Relaxed structures from a DFT study of a Ga dangling bond (backed by two As and one O) near the interface of Al2O3 on cation-terminated In0.5Ga0.5As(001)

They can include metastable forms and reference structures, such as a clean host or a free molecule. Learned potentials proposed many of the starting structures, and made any amorphous part.

A reaction's end (Al58As48Ga28H3In28O98, charge +1), relaxed in r2SCAN:
263
Lattice="11.849 0 0 0 11.7451 0 0.4268 0.5867 31.418" pbc="T T T"
In 6.542 5.632 0.023
In 0.475 0.113 0.063
Ga 9.111 3.136 0.106
O 7.901 10.603 0.133
Ga 2.676 3.313 0.244
In 11.444 6.612 0.278
In 6.153 0.066 0.458
Ga 2.927 9.175 0.865
Ga 8.995 9.283 0.856
As 4.401 4.745 1.52
As 7.667 1.815 1.666
As 10.276 4.716 1.667
As 1.699 1.67 1.83
As 1.566 7.472 1.836
As 7.555 7.473 1.751
As 10.569 10.785 1.894
As 4.445 10.636 2.011
In 0.072 3.226 3.122
In 5.944 3.276 3.08
Ga 9.042 0.373 3.23
Ga 3.128 6.089 3.192
Ga 8.906 6.08 3.247
In 6.022 8.969 3.285
In 0.106 9.121 3.322
Ga 3.029 0.356 3.397
As 1.713 4.642 4.639
As 7.66 10.546 4.631
As 4.484 1.807 4.724
As 10.333 1.849 4.72
As 7.544 4.635 4.699
As 4.358 7.6 4.738
As 10.32 7.579 4.682
As 1.711 10.555 4.8
In 6.06 0.253 6.132
In 0.122 6.134 6.117
Ga 8.983 9.082 6.133
In 11.913 0.32 6.163
Ga 3.063 3.226 6.16
Ga 8.947 3.237 6.187
In 6.001 6.145 6.17
Ga 3.053 9.089 6.231
As 7.615 1.735 7.65
As 1.695 1.764 7.635
As 4.408 4.684 7.648
As 10.35 4.697 7.624
As 7.608 7.637 7.623
As 4.445 10.567 7.646
As 10.33 10.556 7.618
As 1.676 7.606 7.651
Ga 3.058 0.288 9.085
Ga 8.983 0.268 9.097
In 6.015 3.216 9.099
In 11.934 3.22 9.102
Ga 3.051 6.147 9.095
Ga 8.992 6.173 9.069
In 6.015 9.086 9.116
In 11.915 9.088 9.089
As 7.631 4.71 10.549
As 1.668 10.566 10.546
As 10.35 1.732 10.58
As 4.414 1.756 10.572
As 1.672 4.715 10.57
As 4.425 7.585 10.578
As 10.345 7.605 10.585
As 7.624 10.547 10.582
In 6.052 0.314 12.02
Ga 3.039 3.244 11.991
Ga 8.996 3.248 11.999
Ga 3.009 9.056 11.962
Ga 8.967 9.055 12.032
In 11.942 0.268 12.063
In 6.059 6.157 12.065
In 11.95 6.165 12.083
As 4.397 10.521 13.355
As 1.659 1.836 13.481
As 7.641 1.828 13.49
As 4.423 4.676 13.491
As 10.327 10.498 13.506
As 10.365 4.658 13.55
As 7.66 7.595 13.59
As 1.675 7.666 13.56
Ga 3.075 0.29 14.733
Ga 8.986 0.295 14.875
Ga 3.06 6.141 14.932
In 5.997 9.161 14.883
In 5.952 3.179 14.989
In 11.959 3.259 15.091
Ga 9.071 6.11 15.062
In 11.804 8.995 15.076
As 1.612 10.719 16.196
As 4.488 1.475 16.337
As 7.469 10.776 16.312
As 4.499 7.601 16.373
As 10.456 1.553 16.505
As 7.615 4.591 16.536
As 1.792 4.728 16.496
As 10.396 7.451 16.717
Ga 2.904 9.09 17.418
Ga 8.771 9.133 17.515
Ga 3.083 2.929 17.638
Ga 8.626 2.608 17.651
In 6.366 6.498 17.832
In 0.523 0.44 18.092
O 1.542 8.031 18.155
In 6.023 0.344 18.279
In 0.556 6.205 18.323
O 7.391 8.186 18.406
O 1.636 2.144 18.597
O 7.84 1.513 18.896
O 4.353 3.346 18.946
H 9.591 4.546 19.045
O 2.798 10.065 19.095
O 8.754 10.202 19.127
H 10.225 4.162 19.161
O 3.385 6.038 19.515
O 4.324 0.71 19.604
Al 1.358 8.998 19.602
O 5.723 10.259 19.67
O 0.75 4.637 19.777
Al 4.592 4.85 19.799
O 6.085 5.845 19.805
Al 7.238 9.324 19.777
O 11.503 9.35 19.82
O 11.699 11.772 19.994
Al 1.179 2.968 20.09
Al 10.21 10.665 20.14
Al 4.036 10.8 20.167
O 11.833 6.981 20.47
Al 4.402 2.256 20.583
Al 8.037 1.491 20.745
O 11.468 2.527 20.796
O 6.305 2.214 20.878
O 2.299 8.34 20.948
Al 3.127 6.83 21.006
O 9.597 0.51 21.103
O 2.631 2.946 21.097
O 7.216 8.231 21.202
Al 0.492 5.534 21.265
Al 11.026 8.356 21.336
O 4.787 4.031 21.379
Al 6.226 6.732 21.379
O 9.61 9.558 21.412
O 8.603 3.123 21.45
Al 11.445 0.878 21.662
O 3.217 10.628 21.812
Al 6.721 3.702 21.903
O 7.369 11.927 21.901
Al 10.319 3.305 21.952
O 2.156 5.674 21.997
O 4.579 6.941 21.992
O 4.338 1.201 22.169
O 10.986 4.926 22.236
O 1.283 0.945 22.387
O 6.956 5.447 22.359
Al 3.096 4.09 22.452
O 9.922 7.401 22.461
Al 8.521 8.564 22.501
O 0.362 9.067 22.513
Al 2.18 9.257 22.48
Al 6.016 1.082 22.616
Al 9.002 11.496 22.806
Al 2.902 12.116 22.827
O 10.884 11.446 23.026
O 11.041 2.308 23.228
O 6.559 2.695 23.344
Al 10.302 6.049 23.502
O 1.627 3.758 23.609
O 2.904 8.106 23.639
O 4.191 4.755 23.702
O 8.572 9.972 23.672
Al 1.086 2.066 23.806
Al 3.83 6.565 23.823
O 7.633 7.689 23.828
Al 11.828 10.23 23.82
O 8.86 1.181 23.935
Al 7.295 5.992 24.052
O 1.814 10.341 24.069
O 8.975 5.174 24.233
O 6.202 0.459 24.371
O 2.829 1.301 24.36
O 11.784 6.37 24.439
Al 7.356 1.782 24.605
Al 1.208 5.115 24.74
O 5.315 6.811 24.737
Al 10.337 1.672 24.899
Al 8.196 8.939 25.101
Al 2.427 8.99 25.106
O 12.116 1.444 25.23
O 6.827 4.779 25.249
O 11.041 9.553 25.235
Al 5.067 4.647 25.251
O 2.659 5.945 25.256
O 6.378 9.541 25.389
O 9.498 7.555 25.548
Al 8.566 4.139 25.711
Al 11.43 7.773 25.713
O 10.268 3.355 25.77
Al 3.72 1.461 25.893
Al 5.421 8.159 25.904
Al 6.1 11.221 25.852
O 4.659 3.02 25.966
O 7.859 2.518 26.07
O 1.269 8.317 26.218
O 3.753 8.756 26.221
O 9.767 0.491 26.261
O 1.062 4.3 26.313
O 4.593 11.794 26.532
O 8.613 9.693 26.697
Al 10.305 10.503 26.704
Al 0.761 1.044 26.844
O 4.56 5.354 26.909
Al 2.647 5.101 27.032
O 2.416 1.486 27.125
Al 11.441 3.663 27.092
Al 9.401 6.646 27.059
O 11.165 6.562 27.053
O 6.597 7.466 27.084
O 12.115 11.17 27.064
O 6.967 12.047 27.2
O 8.755 5.031 27.257
Al 8.482 1.266 27.367
Al 2.623 8.093 27.606
Al 4.887 3.655 27.743
O 11.566 2.064 27.866
O 1.941 6.449 27.987
Al 7.648 8.83 28.039
Al 5.625 6.326 28.134
O 3.133 3.803 28.213
O 10.838 9.444 28.212
O 4.189 7.555 28.41
O 6.069 9.707 28.436
Al 5.438 12.09 28.359
O 4.939 2.079 28.467
O 8.833 2.653 28.54
O 6.298 4.606 28.477
Al 12.13 6.202 28.456
O 8.883 7.457 28.468
Al 12.226 10.411 28.625
Al 8.042 4.209 28.726
O 11.77 4.49 28.689
O 1.975 9.519 28.694
Al 3.105 1.945 28.762
O 9.257 12.034 28.808
O 3.731 11.893 29.145
Al 10.568 1.413 29.227
Al 5.21 8.562 29.435
Al 10.007 8.469 29.466
O 8.448 9.493 29.526
O 6.207 7.112 29.748
O 11.448 7.179 29.685
O 11.762 11.771 29.721
Al 3.038 10.468 29.768
Al 8.097 11.153 29.792
O 6.54 12.019 29.833
O 1.739 2.127 29.918
Al 0.654 3.532 30.025
O 8.346 4.744 30.439
O 10.906 2.675 30.573
O 4.194 9.376 30.591
H 4.146 3.255 30.693
O 1.504 4.651 31.071
O 10.474 8.816 31.184
O 2.15 10.777 31.253
